Relaxed point defects in AgCuIn2S4 (I-4)

Each is one defect in a periodic cell, named by the atoms that it adds and removes. Nearby atoms may have rearranged, and its site needn't be the most stable one. Unless it was free, the lattice is the bulk crystal's, which may come from another functional.

In in place of one S atom (Ag6Cu6In13S23, charge -2, atomic moments summing to 0.6 μB), loosely relaxed in r2SCAN:
48
Lattice="2.8356 -8.5067 -5.6808 2.8356 8.5067 -5.6808 8.5067 -2.8356 5.6808" pbc="T T T"
Cu 5.654 -2.856 -8.516
In 8.306 0.135 -8.425
S 9.976 -1.497 -7.269
S 6.992 -4.241 -7.207
S 4.305 -1.568 -7.172
S 4.184 4.248 -7.25
In 6.984 2.223 -7.121
In 5.799 0.085 -5.805
In 5.747 -5.742 -5.686
Ag 8.489 -2.804 -5.708
In 11.275 -0.109 -5.748
In 5.65 5.532 -5.676
Ag 2.971 2.745 -5.569
Ag 2.89 8.403 -5.617
S 7.242 -7.047 -4.271
S 4.241 -4.296 -4.314
S 9.896 -4.34 -4.198
S 12.833 -1.318 -4.209
S 9.854 1.241 -4.191
S 4.224 6.86 -4.192
S 7.113 -1.388 -4.128
S 4.155 1.175 -4.035
S 7.113 4.339 -4.045
Cu 2.53 -5.268 -3.198
Cu 8.528 -5.715 -2.933
Cu 8.517 -0.097 -2.866
In 11.179 2.882 -2.865
In 5.685 -2.888 -2.824
In 11.424 -2.886 -2.838
In 5.633 2.727 -2.84
Cu 2.774 -0.078 -2.739
S 9.777 -7.091 -1.536
S 7.362 -4.263 -1.534
S 4.129 -1.476 -1.478
S 9.938 -1.336 -1.528
S 1.476 1.34 -1.461
S 7.239 1.307 -1.53
S 9.756 4.343 -1.445
Ag 5.72 -0.099 -0.06
Ag 11.208 -5.686 -0.014
In 8.63 -2.781 -0.016
In 8.486 2.787 0.012
Ag 6.022 -5.352 0.262
S 7.082 -1.569 1.51
S 9.972 1.465 1.504
S 9.946 -4.177 1.555
Cu 5.663 -2.814 2.849
In 8.51 -0.021 2.858

In in place of one Ag atom (Ag5Cu6In13S24, charge +2), relaxed in r2SCAN:
48
Lattice="2.8356 -8.5067 -5.6808 2.8356 8.5067 -5.6808 8.5067 -2.8356 5.6808" pbc="T T T"
Cu 5.653 -2.826 -8.526
S 6.964 -4.209 -7.229
S 4.363 -1.468 -7.196
S 9.991 -1.481 -7.207
S 6.973 1.469 -7.18
S 4.346 4.152 -7.196
Ag 2.85 -2.816 -5.678
Ag 8.455 -2.844 -5.703
In 5.66 -0.006 -5.659
Ag 2.834 2.795 -5.669
Ag 8.5 2.829 -5.672
In 5.716 -5.603 -5.62
S 7.174 -6.992 -4.189
S 9.831 -4.351 -4.183
S 4.19 -4.341 -4.161
S 7.147 -1.312 -4.172
S 12.81 -1.342 -4.208
S 9.879 1.299 -4.152
S 4.203 6.99 -4.214
S 4.183 1.301 -4.146
S 7.141 4.354 -4.136
In 5.7 -8.436 -2.813
Cu 2.848 -5.685 -2.846
Cu 8.489 -5.663 -2.828
In 11.287 -2.902 -2.793
In 5.684 -2.822 -2.846
Cu 2.83 -0.013 -2.82
Cu 8.502 -0.02 -2.84
In 5.66 2.814 -2.846
Cu 8.502 5.679 -2.829
S 9.831 -7.006 -1.506
S 7.169 -4.31 -1.507
S 4.164 -1.356 -1.506
S 9.832 -1.364 -1.521
S 1.495 1.375 -1.477
S 7.22 1.381 -1.533
S 9.853 4.295 -1.486
In 8.454 -8.462 -0.07
In 2.911 -2.911 -0.068
In 8.499 -2.843 -0.026
In 0.004 -0.005 -0.008
Ag 5.717 0 -0.033
In 8.454 2.788 0.059
S 9.988 -4.124 1.504
S 7.029 -1.543 1.506
S 9.989 1.501 1.518
In 8.589 -5.716 2.764
In 8.437 0.036 2.783

In in place of one Ag atom (Ag5Cu6In13S24, charge +1, atomic moments summing to 0.7 μB), relaxed in r2SCAN:
48
Lattice="2.8356 -8.5067 -5.6808 2.8356 8.5067 -5.6808 8.5067 -2.8356 5.6808" pbc="T T T"
Cu 5.65 -2.836 -8.516
S 6.991 -4.201 -7.213
S 4.353 -1.473 -7.196
S 10.029 -1.481 -7.183
S 6.991 1.467 -7.197
S 4.351 4.177 -7.186
In 5.711 -5.623 -5.655
Ag 2.847 -2.835 -5.671
Ag 8.479 -2.84 -5.697
In 5.679 -0.009 -5.686
Ag 2.832 2.809 -5.675
S 7.155 -6.989 -4.175
S 4.202 -4.358 -4.162
S 9.843 -4.355 -4.177
S 7.15 -1.312 -4.171
S 4.202 1.297 -4.18
S 9.853 1.301 -4.166
S 7.155 4.337 -4.153
S 12.741 -1.282 -4.123
S 4.274 6.92 -4.13
Cu 2.838 -0.025 -2.851
In 5.66 2.819 -2.858
In 5.711 -8.482 -2.812
Cu 2.846 -5.675 -2.835
Cu 8.495 -5.669 -2.832
In 11.282 -2.87 -2.791
In 5.681 -2.826 -2.849
Cu 8.5 -0.011 -2.832
Cu 8.499 5.68 -2.834
S 1.567 1.442 -1.578
S 9.804 4.248 -1.551
S 9.829 -7.017 -1.508
S 7.179 -4.309 -1.513
S 4.15 -1.365 -1.517
S 9.799 -1.363 -1.49
S 7.175 1.356 -1.524
In 8.47 -8.469 -0.032
Ag 5.672 -5.671 -0.003
In 2.899 -2.897 -0.036
In 8.481 -2.841 0.004
In 0.026 0.008 0.002
Ag 5.673 -0.003 -0.017
In 8.453 2.808 0.008
S 9.971 -4.15 1.507
S 7.02 -1.521 1.52
S 9.982 1.541 1.486
In 8.545 -5.723 2.787
In 8.472 0.052 2.78

In in place of one Cu atom (Ag6Cu5In13S24, charge +2), relaxed in r2SCAN:
48
Lattice="2.8356 -8.5067 -5.6808 2.8356 8.5067 -5.6808 8.5067 -2.8356 5.6808" pbc="T T T"
Cu 5.672 -2.865 -8.523
S 7.005 -4.198 -7.208
S 4.378 -1.475 -7.218
S 10.017 -1.487 -7.188
S 7.086 1.386 -7.082
S 4.245 4.293 -7.094
In 5.749 -5.74 -5.768
Ag 8.499 -2.85 -5.692
In 5.59 -0.064 -5.602
S 4.305 -4.249 -4.273
S 12.717 -1.42 -4.271
S 7.153 -6.971 -4.159
S 9.851 -4.377 -4.2
S 7.168 -1.313 -4.181
S 7.162 4.349 -4.156
S 4.186 6.97 -4.16
S 4.183 1.32 -4.144
S 9.869 1.281 -4.15
In 5.733 -8.567 -2.915
In 2.835 -5.666 -2.849
Cu 8.519 -5.667 -2.839
In 11.25 -2.925 -2.79
In 5.754 -2.763 -2.761
Cu 2.817 0.009 -2.826
Cu 8.486 -0.002 -2.822
In 5.688 2.829 -2.841
Cu 8.502 5.672 -2.828
S 9.844 -7.025 -1.533
S 7.214 -4.306 -1.508
S 4.142 -1.351 -1.516
S 9.812 -1.369 -1.52
S 1.494 1.364 -1.522
S 7.179 1.353 -1.513
S 9.798 4.311 -1.5
In 8.451 -8.435 -0.086
Ag 11.289 -5.601 -0.063
Ag 0.056 -0.07 -0.06
In 8.501 -2.814 0.019
Ag 5.671 0.002 0.003
In 8.499 2.806 -0.009
Ag 5.758 -5.617 0.058
In 2.909 -2.782 0.063
Ag 11.268 -0.069 0.053
S 9.986 -4.138 1.513
S 7.017 -1.525 1.515
S 9.977 1.527 1.511
In 8.426 -5.589 2.765
In 8.503 -0.003 2.802

One Cu vacancy (Ag16Cu15In32S64, charge -1), relaxed in r2SCAN:
127
Lattice="11.3423 11.3423 0 -11.3423 11.3423 0 0 11.3423 11.3615" pbc="T T T"
Ag -0.026 0.06 0.03
In 2.822 2.879 0.036
Ag 0.034 5.634 0.04
Ag 5.675 5.687 0.004
In -8.517 8.528 0.007
In -2.834 8.499 0.01
In 2.833 8.497 0.002
In 8.504 8.528 0.002
Ag 5.677 11.349 0.008
In 8.508 14.148 0.035
S 1.368 4.127 1.547
S -1.374 7.18 1.509
S 4.3 7.192 1.517
S -4.31 9.821 1.511
S 1.364 9.822 1.512
S 7.032 9.815 1.524
S -7.041 12.845 1.5
S -1.375 12.857 1.508
S 4.302 12.867 1.515
S 9.957 12.879 1.531
S -4.309 15.485 1.517
S 1.364 15.492 1.514
S 7.03 15.511 1.507
S -1.371 18.53 1.503
S 4.294 18.531 1.504
S 1.361 21.172 1.513
In 2.803 5.654 2.809
Cu -0.003 8.497 2.839
In -2.845 11.341 2.843
In 2.836 11.341 2.837
In 8.53 11.362 2.808
Cu -5.692 14.173 2.84
Cu -0.006 14.175 2.841
Cu 5.688 14.18 2.842
In -2.841 17.019 2.833
In 2.837 17.014 2.843
Cu -5.676 19.845 2.848
Cu 5.663 19.847 2.834
Cu -0.004 19.854 2.839
In 8.522 16.992 2.873
In 2.812 22.71 2.867
S 10.054 15.56 4.135
S 1.329 7.148 4.177
S -1.31 9.878 4.163
S 4.359 9.879 4.17
S -4.357 12.813 4.174
S 1.319 12.81 4.172
S 7.004 12.811 4.174
S -6.996 15.549 4.166
S 4.363 15.547 4.167
S -1.314 15.552 4.165
S -4.353 18.48 4.174
S 1.316 18.482 4.169
S 6.982 18.487 4.165
S -1.323 21.213 4.17
S 4.361 21.219 4.158
S 1.302 24.14 4.151
Ag 8.564 14.221 5.648
In 11.304 17.014 5.647
In 0.034 22.695 5.65
Ag 2.793 25.498 5.643
Ag -2.839 8.521 5.676
Ag 2.836 8.521 5.683
In -0.005 11.352 5.687
In 5.684 11.356 5.672
Ag -2.834 14.192 5.683
Ag 2.841 14.192 5.685
In -5.687 17.012 5.671
In 0 17.02 5.686
In 5.681 17.022 5.681
Ag -2.827 19.856 5.682
Ag 2.846 19.86 5.675
In 5.654 22.691 5.679
S 1.466 10.035 7.196
S -1.469 12.665 7.202
S 4.208 12.657 7.192
S -4.216 15.698 7.188
S 1.459 15.692 7.197
S 7.144 15.69 7.185
S -7.143 18.327 7.196
S -1.474 18.32 7.202
S 4.203 18.324 7.197
S 9.872 18.341 7.197
S -4.207 21.363 7.19
S 1.462 21.353 7.195
S 7.129 21.374 7.192
S -1.463 23.982 7.18
S 4.189 24.007 7.191
S 1.456 27.052 7.173
In -0.004 8.513 8.52
Cu 2.835 11.357 8.527
In 5.674 14.183 8.519
Cu -2.838 16.997 8.528
Cu 2.835 17.007 8.527
Cu 8.507 17.015 8.518
In 0.001 19.844 8.524
In -5.676 19.85 8.52
In 5.668 19.851 8.523
Cu -2.83 22.678 8.516
Cu 2.833 22.678 8.518
Cu 8.504 22.688 8.526
In -0.002 25.52 8.485
In 5.665 25.517 8.519
Cu 2.827 28.35 8.517
In -0.005 14.183 8.553
S -4.148 18.383 9.841
S 7.198 18.389 9.848
S -7.19 21.319 9.848
S -4.14 24.052 9.839
S 1.521 24.057 9.836
S 7.181 24.056 9.844
S -1.512 26.984 9.842
S 4.148 26.987 9.849
S 1.528 29.732 9.844
S 1.535 12.724 9.861
S -1.532 15.638 9.872
S 4.164 15.642 9.851
S 1.515 18.371 9.852
S -1.52 21.307 9.855
S 4.151 21.314 9.858
S 9.833 21.326 9.856
Ag -5.67 17.025 11.355
Ag -5.666 22.698 11.354
Ag 0.005 22.694 11.352
In -2.836 25.53 11.355
In 2.832 25.522 11.359
Ag 0.007 28.366 11.351

One Ag vacancy (Ag15Cu16In32S64, charge -1), relaxed in r2SCAN:
127
Lattice="11.3423 11.3423 0 -11.3423 11.3423 0 0 11.3423 11.3615" pbc="T T T"
Ag -5.666 5.682 0.002
In -2.844 8.506 0.002
Ag 5.699 11.347 0.002
In 8.568 14.132 0.028
In 2.837 14.187 0.004
Ag 0.009 17.046 -0.001
In 2.771 19.902 0.03
S 10.06 12.755 1.408
S 1.284 21.258 1.431
S 1.359 4.131 1.513
S -1.373 7.182 1.505
S 4.301 7.186 1.511
S -4.314 9.818 1.513
S 1.367 9.819 1.512
S 7.053 9.819 1.522
S -7.06 12.859 1.512
S -1.376 12.858 1.507
S 4.305 12.857 1.508
S -4.309 15.491 1.517
S 1.364 15.494 1.515
S 7.053 15.479 1.494
S -1.364 18.55 1.512
S 4.281 18.539 1.491
In 2.823 5.655 2.821
Cu -0.004 8.502 2.838
In -2.842 11.339 2.841
In 2.834 11.345 2.843
In 8.554 11.377 2.79
Cu 11.295 14.115 2.786
Cu -5.686 14.172 2.838
Cu -0.006 14.175 2.842
Cu 5.683 14.176 2.836
In -2.829 17.029 2.822
In 2.835 17.025 2.838
In 8.502 16.998 2.836
Cu -5.665 19.848 2.84
Cu 5.652 19.843 2.837
Cu 0.043 19.9 2.804
In 2.786 22.654 2.793
S 10.043 15.534 4.148
S 1.319 7.132 4.166
S -1.312 9.877 4.165
S 4.36 9.877 4.165
S -4.356 12.809 4.171
S 1.316 12.808 4.174
S 7.004 12.803 4.162
S -6.987 15.548 4.165
S 4.361 15.547 4.161
S -1.315 15.554 4.161
S -4.35 18.479 4.172
S 1.311 18.489 4.164
S 6.989 18.478 4.166
S -1.315 21.217 4.164
S 4.345 21.225 4.157
S 1.319 24.153 4.166
Ag -2.831 8.514 5.686
Ag 2.829 8.521 5.679
In -0.003 11.346 5.698
In 5.672 11.357 5.679
Ag -8.506 14.176 5.673
Ag -2.822 14.183 5.679
Ag 2.844 14.185 5.687
Ag 8.512 14.193 5.675
In -5.675 17.019 5.68
In 0.008 17.012 5.685
In 5.67 17.018 5.682
In 11.331 17.021 5.681
Ag -2.829 19.868 5.677
Ag 2.846 19.854 5.679
In -0.002 22.69 5.665
In 5.665 22.678 5.679
S 1.464 10.022 7.192
S 4.188 12.642 7.211
S -1.476 12.656 7.196
S -4.209 15.691 7.185
S 1.454 15.677 7.201
S 7.133 15.696 7.198
S -7.145 18.329 7.192
S -1.471 18.326 7.193
S 4.204 18.322 7.205
S 9.88 18.339 7.204
S -4.215 21.363 7.193
S 1.463 21.366 7.188
S 7.146 21.376 7.202
S -1.47 23.996 7.195
S 4.206 23.999 7.197
S 1.464 27.036 7.187
In 5.654 14.179 8.523
Cu -2.836 17.002 8.519
Cu 2.833 16.992 8.527
Cu 8.505 17.026 8.527
In 0.001 19.846 8.516
In 5.685 19.847 8.525
In -5.694 19.859 8.535
Cu -2.839 22.678 8.522
Cu 2.836 22.681 8.521
In -0.005 25.523 8.518
In 5.685 25.512 8.534
Cu 2.83 28.359 8.523
Cu 2.769 11.385 8.574
In 0.024 14.128 8.569
In 11.309 19.897 8.568
Cu 8.556 22.639 8.568
S -1.522 15.628 9.844
S -4.149 18.382 9.838
S 1.523 18.377 9.845
S 7.211 24.049 9.844
S -4.152 24.053 9.845
S 1.525 24.057 9.845
S 4.154 26.986 9.848
S 1.525 29.741 9.839
S 1.411 12.625 9.944
S 4.14 15.624 9.872
S 7.21 18.401 9.865
S -7.211 21.321 9.852
S -1.517 21.311 9.854
S 4.16 21.316 9.854
S 9.921 21.4 9.939
S -1.516 26.993 9.856
In 2.78 14.117 11.332
Ag 5.677 17.023 11.349
In 8.556 19.918 11.337
Ag 0.001 17 11.355
In 2.839 19.85 11.359
Ag -5.688 22.696 11.36
Ag 0.006 22.694 11.359
In -2.843 25.528 11.359
